Relaxed structures: Fm-3m Ca(111) on I41md NbP(001)

5 cells of Ca(111) on 6 of NbP(001), with [1-21] along [010]; the film is strained by +1.9% and −2.0% in the plane and +0.0% along its normal. The learned potential PET-MAD placed the film on the substrate, for up to three pairs of terminations. DFT then relaxed up to 6 Å on each side of the interface, with the rest of the substrate held and the rest of the film rigid, and the same atoms of each slab alone.

The interface (Ca20Nb30P30), relaxed in r2SCAN+rVV10:
80
Lattice="-6.6686 0 0 -3.3343 -10.0029 0 0 0 38.4" pbc="T T F"
P -8.335 -8.344 7.096
P -5.001 -8.344 7.096
P -8.335 -5.01 7.096
P -5.001 -5.01 7.096
P -5.001 -1.675 7.096
P -1.667 -1.675 7.096
Nb -6.665 -6.677 7.979
Nb -3.331 -6.677 7.979
Nb -6.665 -3.343 7.979
Nb -3.331 -3.343 7.979
Nb -6.665 -0.009 7.979
Nb -3.331 -0.009 7.979
P -6.667 -8.343 9.915
P -3.333 -8.343 9.915
P -6.667 -5.009 9.915
P -3.333 -5.009 9.915
P -6.667 -1.675 9.915
P -3.333 -1.675 9.915
Nb -8.335 -6.675 10.881
Nb -5 -6.675 10.881
Nb -5 -3.341 10.881
Nb -1.666 -3.341 10.881
Nb -5 -0.006 10.881
Nb -1.666 -0.006 10.881
P -6.669 -6.669 12.771
P -3.334 -6.669 12.771
P -6.669 -3.334 12.771
P -3.334 -3.334 12.771
P -3.334 0 12.771
P 0 0 12.771
Nb -8.336 -8.336 13.714
Nb -5.002 -8.336 13.714
Nb -5.002 -5.002 13.714
Nb -1.667 -5.002 13.714
Nb -5.002 -1.667 13.714
Nb -1.667 -1.667 13.714
P -8.335 -6.659 15.617
P -5.001 -6.661 15.617
P -5.001 -3.335 15.629
P -1.667 -3.333 15.629
P -5.001 -0.009 15.617
P -1.667 -0.006 15.617
Nb -6.671 -8.335 16.547
Nb -3.331 -8.335 16.547
Nb -6.668 -5 16.588
Nb -3.335 -5.001 16.588
Nb -6.67 -1.667 16.587
Nb -3.333 -1.667 16.588
P -8.333 -8.334 18.499
P -4.999 -8.334 18.477
P -5.003 -1.679 18.549
P -5 -5.004 18.558
P -1.666 -4.985 18.55
P -1.664 -1.66 18.558
Nb -9.98 -9.98 19.272
Nb -6.686 -9.984 19.266
Nb -6.687 -6.684 19.267
Nb -3.313 -6.688 19.269
Nb -6.668 -3.332 19.335
Nb -3.335 -3.332 19.332
Ca -8.272 -8.334 21.618
Ca -1.684 -4.74 21.648
Ca -5.013 -1.926 21.648
Ca -5.021 -5.638 21.664
Ca -1.687 -1.032 21.663
Ca -3.926 -8.333 24.781
Ca -7.234 -6.341 25.035
Ca -3.861 -4.278 25.003
Ca -7.197 -2.386 25.004
Ca -3.899 -0.326 25.037
Ca -6.211 -8.339 28.181
Ca -2.877 -6.339 28.181
Ca -6.211 -4.338 28.181
Ca -2.877 -2.337 28.181
Ca -6.211 -0.337 28.181
Ca -8.569 -8.339 31.294
Ca -5.234 -6.338 31.294
Ca -1.9 -4.338 31.294
Ca -5.234 -2.337 31.294
Ca -1.9 -0.336 31.294

The strained slab of Fm-3m Ca(111) alone (Ca20), relaxed in r2SCAN+rVV10:
20
Lattice="-6.6686 0 0 -3.3343 -10.0029 0 0 0 23.04" pbc="T T F"
Ca -8.188 -8.326 6.812
Ca -4.851 -6.324 6.806
Ca -1.516 -4.327 6.812
Ca -4.85 -2.326 6.812
Ca -1.515 -0.328 6.807
Ca -3.865 -8.327 9.932
Ca -7.197 -6.326 9.932
Ca -3.865 -4.329 9.933
Ca -7.2 -2.323 9.932
Ca -3.863 -0.326 9.931
Ca -6.193 -8.334 13.121
Ca -2.859 -6.333 13.121
Ca -6.193 -4.333 13.121
Ca -2.859 -2.332 13.121
Ca -6.193 -0.332 13.121
Ca -8.551 -8.334 16.234
Ca -5.216 -6.333 16.234
Ca -1.882 -4.332 16.234
Ca -5.216 -2.332 16.234
Ca -1.882 -0.331 16.234
